Relaxed structures: amorphous Zn57Si23W20 oxide

A learned potential made each cell by melting and quenching, and DFT then relaxed it at 0 K.

A cell of the glass, with its volume free (O64Si9W8Zn22), relaxed in r2SCAN+rVV10:
103
Lattice="11.3013 0 0 0 11.3013 0 0 0 11.3013" pbc="T T T"
O 2.31 3.895 0.102
Zn 4.393 3.87 0.188
Zn 10.639 6.94 0.162
O 7.926 2.23 0.27
Si 1.254 2.665 0.27
Zn 6.999 8.907 0.378
O 2.432 9.183 0.417
O 2.192 1.33 0.546
O 4.19 5.877 0.539
O 5.103 8.92 0.716
O 8.687 9.762 0.867
Zn 6.211 1.532 1.01
Zn 2.293 5.576 0.992
O 1.069 7.027 1.037
O 7.011 7.023 1.026
O 8.316 4.736 1.23
O 10.192 0.831 1.707
O 0.42 3.067 1.674
O 9.589 6.959 1.75
Si 1.748 8.393 1.652
Si 8.163 6.217 1.862
Zn 4.666 7.306 1.878
Zn 8.505 11.175 2.121
O 4.55 3.37 2.183
O 0.587 9.237 2.435
O 6.828 0.673 2.509
O 2.953 7.915 2.63
W 10.718 2.049 2.87
O 2.354 5.033 3.057
Zn 10.596 7.886 3.107
O 9.152 2.638 3.409
O 7.737 6.17 3.436
O 5.069 6.297 3.471
W 3.543 3.743 3.572
O 6.769 3.704 3.628
Zn 7.338 1.842 3.914
O 0.349 0.877 3.95
O 2.76 2.246 4.046
Zn 0.916 10.304 4.027
O 8.896 11.222 4.13
W 6.309 5.258 4.302
O 0.487 6.966 4.27
Zn 2.419 6.993 4.258
Zn 0.416 5.152 4.397
O 0.049 3.365 4.541
O 2.748 10.147 4.5
O 9.327 8.232 4.557
O 4.606 4.236 4.944
O 5.413 9.996 5.236
Zn 1.281 2.001 5.339
O 9.594 5.442 5.627
O 11.094 10.212 5.687
O 7.215 1.903 5.849
O 2.049 5.331 5.82
O 3.308 7.741 5.818
W 3.769 9.52 5.82
W 9.616 11.206 5.757
O 6.694 5.546 6.001
W 9.284 7.189 5.99
Zn 10.154 3.532 6.155
O 10.015 1.562 6.285
Zn 6.762 9.561 6.547
O 7.736 7.783 6.762
O 8.385 10.5 6.862
O 1.785 1.947 7.065
O 10.442 7.803 7.166
O 3.096 10.395 7.205
W 2.499 5.918 7.452
O 5.236 8.777 7.47
W 6.641 1.975 7.551
Zn 3.289 0.954 7.711
O 5.307 0.81 7.757
O 5.961 3.592 7.902
Zn 6.706 5.316 7.943
O 4.257 6.313 7.933
O 10.584 3.972 7.985
O 1.588 7.296 8.066
O 8.597 5.819 8.338
O 2.098 4.594 8.502
O 7.998 1.725 8.649
Zn 1.113 2.788 8.639
Si 4.896 7.701 8.576
Zn 8.073 7.674 8.751
Zn 11.273 7.779 8.917
Si 9.802 4.916 9.035
O 6.226 6.949 9.214
O 2.876 1.73 9.407
O 3.971 8.327 9.743
O 10.759 5.983 9.803
O 7.981 9.118 9.9
O 9.022 3.965 10.123
O 9.806 11.196 10.092
Zn 9.473 1.723 10.196
O 0.173 2.505 10.372
O 10.517 8.651 10.438
Si 9.34 9.798 10.62
O 3.973 10.89 10.596
Si 3.433 1.117 10.768
O 6.385 4.302 10.786
Zn 5.873 6.151 10.961
Si 3.876 9.346 11.017
O 4.76 1.953 11.223
Si 7.85 3.807 11.269

A cell of the glass, with its volume free (O61Si9W7Zn22), relaxed in r2SCAN+rVV10:
99
Lattice="10.8843 0 0 0 10.8843 0 0 0 10.8843" pbc="T T T"
O 3.917 10.262 0.163
W 10.539 0.031 0.38
O 10.87 4.767 0.36
Zn 6.654 7.206 0.463
O 1.376 0.112 0.955
W 9.301 3.579 1.201
Zn 7.391 0.484 1.331
O 5.29 6.145 1.285
W 4.979 4.435 1.623
Zn 1.515 3.741 1.654
O 9.495 0.015 1.827
O 8.089 2.418 1.804
O 10.783 2.724 1.977
Zn 3.502 10.103 1.989
O 3.311 4.171 2.116
O 7.421 7.754 2.199
O 8.851 4.923 2.264
O 4.857 8.762 2.618
O 4.22 0.983 2.721
O 6.069 3.803 2.859
O 7.083 10.279 2.917
Zn 8.855 6.769 3.007
O 10.769 6.961 3.022
Si 6.422 8.777 3.019
O 2.202 9.626 3.358
O 1.038 4.476 3.517
O 2.578 6.968 3.804
Zn 8.821 10.74 3.777
Zn 7.395 2.818 3.931
Zn 10.732 2.68 4.006
W 1.032 6.17 4.126
O 10.326 9.563 4.139
O 1.038 1.155 4.34
O 8.982 1.683 4.255
Zn 3.866 8.372 4.345
W 4.501 0.998 4.469
W 1.018 10.28 4.55
O 6.337 8.215 4.582
O 6.171 1.449 4.761
O 8.384 6.641 4.916
O 4.275 10.218 4.976
O 3.385 2.394 5.097
O 7.649 3.566 5.741
O 10.36 3.675 5.675
O 5.328 5.101 5.747
Si 7.481 7.768 5.655
Zn 8.945 5.012 5.764
O 2.428 5.066 5.828
O 0.261 6.409 5.753
O 8.278 9.175 5.882
O 3.921 7.424 6.1
O 1.65 9.79 6.142
Zn 9.032 2.129 6.157
O 10.057 0.196 6.537
W 3.922 5.735 6.577
Si 3.22 2.368 6.73
Zn 0.93 4.146 6.759
O 4.12 1.027 7.005
Zn 6.214 3.618 6.968
O 6.954 7.186 7.095
Si 9.222 9.789 7.073
O 1.699 2.384 7.237
O 4.028 3.609 7.439
Zn 10.845 6.834 7.656
O 10.211 8.648 7.653
O 9.024 5.727 7.753
Zn 0.211 1.283 7.931
Zn 1.152 9.449 8.008
O 9.417 2.332 8.065
O 6.28 1.962 8.174
Si 7.512 6.179 8.293
O 1.8 7.661 8.271
O 8.22 10.244 8.277
Si 4.997 0.975 8.419
O 6.647 4.828 8.498
O 3.754 5.856 8.479
O 0.536 4.963 8.611
O 5.183 10.282 8.729
Zn 9.524 4.099 8.768
Zn 8.284 1.106 9.096
O 1.007 0.059 9.186
Si 2.913 7.061 9.26
Zn 3.753 3.584 9.439
O 3.954 1.631 9.483
O 7.68 7.024 9.678
O 4.073 8.059 9.748
Zn 8.093 8.973 9.715
Zn 6.777 3.02 9.931
Si 1.16 4.926 10.148
Si 4.911 9.429 10.096
Zn 2.551 0.556 10.247
O 2.108 3.635 10.424
O 8.5 3.92 10.426
O 2.09 6.259 10.423
O 7.011 1.133 10.529
O 9.952 1.562 10.535
O 9.854 9.446 10.482
O 6.346 9.065 10.753
O 5.202 3.68 10.873

A cell of the glass, with its volume free (O61Si8W8Zn21), relaxed in r2SCAN+rVV10:
98
Lattice="11.1847 0 0 0 11.1847 0 0 0 11.1847" pbc="T T T"
O 9.014 1.364 0.108
O 0.476 3.141 0.119
O 1.06 8.912 0.173
O 9.583 5.175 0.254
Zn 7.495 2.597 0.378
Si 10.942 5.833 0.819
W 8.89 8.059 0.812
O 8.85 9.879 0.876
O 0.637 0.226 1.153
Zn 4.847 3.378 1.352
O 3.226 4.545 1.396
O 10.446 7.268 1.489
Zn 10.027 0.768 1.647
O 7.503 7.508 1.633
W 1.481 9.915 1.578
Si 0.17 3.294 1.707
O 3.227 10.199 1.718
O 2.631 7.147 1.804
O 0.356 4.907 2.046
O 9.892 2.816 2.147
O 6.692 3.106 2.122
O 3.877 1.966 2.195
Zn 7.602 10.443 2.371
O 6.251 0.53 2.462
O 1.234 2.467 2.555
W 2.918 5.727 2.834
Zn 4.275 0.06 2.996
O 0.815 9.225 3.119
Si 6.573 1.943 3.239
Si 2.711 2.347 3.238
O 10.372 0.376 3.568
O 4.478 6.044 3.579
O 8.366 9.35 3.674
Zn 9.732 2.287 3.988
O 2.779 3.822 3.985
O 2.616 0.989 4.128
O 7.925 1.708 4.103
O 1.622 6.089 4.119
Zn 10.133 9.768 4.321
O 5.05 10.053 4.34
O 5.409 2.284 4.374
Zn 0.781 0.776 4.591
Zn 1.297 7.977 4.749
Zn 7.023 9.115 4.93
Zn 1.084 4.338 5.008
O 3.197 8.075 5.143
O 11.153 2.745 5.214
Zn 4.587 6.401 5.526
Si 4.38 9.116 5.466
Zn 7.958 0.696 5.746
O 11.079 8.869 5.68
O 5.519 4.65 5.798
O 5.679 8.121 5.856
W 5.257 2.948 6.141
O 9.86 0.718 6.264
O 0.132 5.509 6.289
O 1.269 0.575 6.547
O 7.618 10.178 6.477
O 6.701 1.914 6.586
O 3.581 2.527 6.562
O 3.839 10.069 6.717
W 10.497 2.201 7.1
O 9.056 3.167 7.171
O 4.515 6.535 7.48
Zn 10.664 9.007 7.527
O 0.813 3.327 7.623
W 2.34 10.754 7.571
Zn 6.2 7.433 7.882
W 0.393 5.576 8.04
Si 7.701 10.112 8.123
Zn 2.448 2.535 8.17
O 5.492 3.269 8.226
O 11.162 7.245 8.323
O 1.3 9.547 8.277
Zn 7.32 2.324 8.439
O 2.243 5.501 8.412
O 7.578 6.035 8.387
O 9.295 9.83 8.574
O 6.712 9.007 8.689
O 7.531 0.428 8.8
O 10.506 1.501 8.829
Si 3.663 6.306 8.818
O 2.823 0.653 8.857
O 10.238 4.813 8.992
Si 4.77 3.67 9.631
O 3.377 7.642 9.611
Zn 9.283 0.173 9.808
O 3.22 3.157 9.791
O 8.183 3.492 9.817
O 4.53 5.28 9.755
W 8.24 5.431 9.929
Zn 10.113 2.908 10.183
O 8.803 7.407 10.332
O 5.644 3.027 10.824
Zn 2.101 4.221 10.928
O 0.971 5.92 10.918
O 6.902 5.523 10.981
Zn 2.244 7.452 11.037

A cell of the glass, with its volume free (O64Si9W8Zn22), relaxed in r2SCAN+rVV10:
103
Lattice="11.121 0 0 0 11.121 0 0 0 11.121" pbc="T T T"
Zn 10.997 2.963 0.084
Si 5.679 4.504 0.065
O 7.44 10.093 0.206
O 6.4 3.071 0.361
Zn 8.223 6.033 0.4
O 9.374 3.911 0.578
O 4.357 9.531 0.597
O 9.894 9.85 0.574
Zn 5.556 1.464 0.913
Si 8.458 9.004 0.875
Si 2.244 1.244 1.042
O 1.909 5.633 1.018
O 1.324 2.577 1.211
Si 1.538 7.22 1.202
O 8.891 1.066 1.259
O 5.096 5.308 1.308
O 3.748 1.709 1.501
O 0.028 7.431 1.718
O 1.859 0.08 2.09
Si 9.124 4.138 2.225
O 2.639 7.92 2.196
W 4.242 8.893 2.241
Zn 1.322 4.281 2.273
O 8.22 5.507 2.267
O 5.712 7.952 2.265
O 8.387 8.647 2.42
O 6.535 0.9 2.485
Si 8.077 1.369 2.634
O 8.246 2.951 2.924
O 10.579 4.126 2.893
Zn 5.427 5.363 3.113
Zn 10.294 8.362 3.119
O 4.457 10.425 3.201
Zn 3.779 1.151 3.335
Zn 7.704 7.102 3.411
Zn 1.096 11.008 3.735
O 8.599 0.455 3.877
O 1.774 3.744 4.042
O 4.507 3.923 3.958
Zn 6.26 10.789 4.032
O 10.662 9.929 4.097
O 9.363 7.131 4.447
O 4.055 8.109 4.368
O 6.188 6.488 4.484
Zn 11.062 3.2 4.735
O 0.887 6.758 4.741
O 10.91 1.225 4.917
O 6.598 9.061 4.946
Si 9.815 11.106 4.869
O 3.478 1.744 5.048
Si 5.507 7.874 5.054
W 3.239 3.884 5.231
Zn 2.578 7.44 5.421
O 2.035 10.74 5.379
O 9.967 4.631 5.537
O 6.345 0.623 5.644
W 10.509 6.347 5.619
O 3.123 5.585 5.691
O 1.672 2.831 6.34
O 9.207 10.504 6.253
W 2.057 1.026 6.508
Zn 5.148 1.735 6.45
Zn 7.238 10.341 6.587
O 4.297 3.491 6.744
O 5.148 7.741 6.688
O 10.23 7.439 7.018
O 2.063 8.201 7.107
O 0.507 5.329 7.289
O 3.511 0.847 7.595
O 7.795 8.151 7.633
Zn 9.834 9.211 7.626
O 0.818 0.565 7.717
O 6.476 5.513 7.817
W 6.331 7.265 8.022
O 6.116 2.273 8.237
Zn 5.238 4.051 8.298
O 6.526 10.627 8.399
O 9.467 3.856 8.856
W 10.953 4.857 8.852
W 2.15 8.211 8.877
O 0.423 9.131 9.04
Si 6.425 0.963 9.081
O 2.762 6.542 9.127
O 3.419 9.422 9.16
O 9.246 10.331 9.179
Zn 3.601 0.261 9.433
Zn 0.747 11.049 9.505
O 5.726 7.799 9.605
O 1.084 3.969 9.839
O 10.606 6.318 9.777
O 7.817 1.364 9.909
O 4.471 4.326 10.068
Zn 8.019 3.441 10.222
O 5.312 0.611 10.261
O 10.582 1.233 10.337
Zn 5.786 9.618 10.287
Zn 2.752 5.084 10.45
O 6.971 5.194 10.4
O 2.168 0.677 10.622
W 9.126 0.2 10.656
Zn 10.67 8.113 10.658
O 1.588 7.996 10.894
O 8.68 7.754 10.996

A cell of the glass, with its volume free (O62Si8W8Zn22), relaxed in r2SCAN+rVV10:
100
Lattice="10.9635 0 0 0 10.9635 0 0 0 10.9635" pbc="T T T"
O 10.002 8.177 0.136
O 5.409 4.922 0.225
Zn 3.581 5.567 0.316
Si 3.184 8.815 0.525
Zn 4.237 1.533 0.6
O 8.006 10.819 0.591
Zn 8.281 7.838 0.975
O 6.421 8.384 0.955
O 1.716 9.194 0.958
Zn 7.406 2.768 1.174
O 10.821 0.001 1.483
O 9.113 1.971 1.716
O 1.009 3.592 1.708
O 5.74 2.066 1.751
Zn 0.155 8.409 1.805
O 4.076 9.015 1.884
W 9.128 0.04 1.963
O 2.871 5.43 2.083
Si 5.642 8.975 2.257
O 3.641 0.755 2.382
O 7.536 4.304 2.381
O 8.981 9.1 2.411
Zn 1.811 10.725 2.436
O 0.426 6.602 2.512
O 6.058 10.539 2.644
Si 5.197 0.997 2.848
Zn 10.672 2.47 2.763
W 1.28 5.088 2.814
O 10.252 4.364 3.26
O 8.631 6.578 3.423
O 0.909 9.255 3.444
O 0.966 1.27 3.621
O 5.934 8.068 3.571
W 8.516 4.82 3.733
O 8.723 0.381 3.78
Zn 8.782 8.336 4.187
O 5.626 1.551 4.33
O 1.649 4.744 4.541
Zn 7.013 0.043 4.737
O 8.728 3.166 4.882
Si 0.698 9.174 5.035
O 7.121 4.905 5.135
Si 1.422 1.116 5.185
Zn 5.785 3.295 5.186
Si 5.851 8.455 5.187
O 5.358 10.009 5.187
Zn 9.485 1.442 5.406
O 2.933 1.676 5.438
O 10.069 9.167 5.395
Zn 2.881 3.699 5.6
O 7.437 8.482 5.636
O 1.481 10.501 5.613
O 1.404 7.879 5.749
O 4.536 4.473 5.894
O 9.51 5.482 5.869
O 4.846 7.554 6.045
Zn 4.176 0.309 6.058
O 0.303 1.893 6.066
O 8.089 0.405 6.374
Zn 0.157 6.504 6.404
W 8.334 4.297 6.612
O 6.928 2.775 6.787
Zn 3.067 8.192 6.773
Zn 8.792 9.084 6.964
Zn 4.775 5.892 7.129
Si 7.161 1.286 7.418
O 9.405 3.11 7.443
O 5.699 0.573 7.475
O 2.431 3.426 7.531
O 3.682 9.873 7.533
Zn 0.423 3.188 7.638
O 0.698 5.197 7.727
O 10.14 7.583 7.707
O 2.995 6.576 7.87
O 7.646 5.023 8.108
O 3.444 1.264 8.497
Si 1.779 5.916 8.706
O 5.059 3.662 8.835
O 7.872 1.203 8.859
O 5.697 6.315 8.883
O 8.888 9.284 8.891
W 3.438 3.014 8.961
O 0.684 9.692 9.047
W 4.629 10.636 8.968
O 6.007 9.411 9.158
W 10.583 8.375 9.316
Zn 9.119 2.549 9.46
O 0.012 2.678 9.499
O 0.954 6.996 9.605
Zn 7.664 10.443 9.742
O 2.452 4.801 9.77
W 6.698 5.12 9.958
O 5.354 0.883 10.14
Zn 5.554 7.797 10.169
O 7.672 3.549 10.34
O 3.586 9.925 10.332
O 2.949 2.612 10.727
O 7.76 6.302 10.735
O 3.704 7.438 10.813
Zn 1.065 3.246 10.853
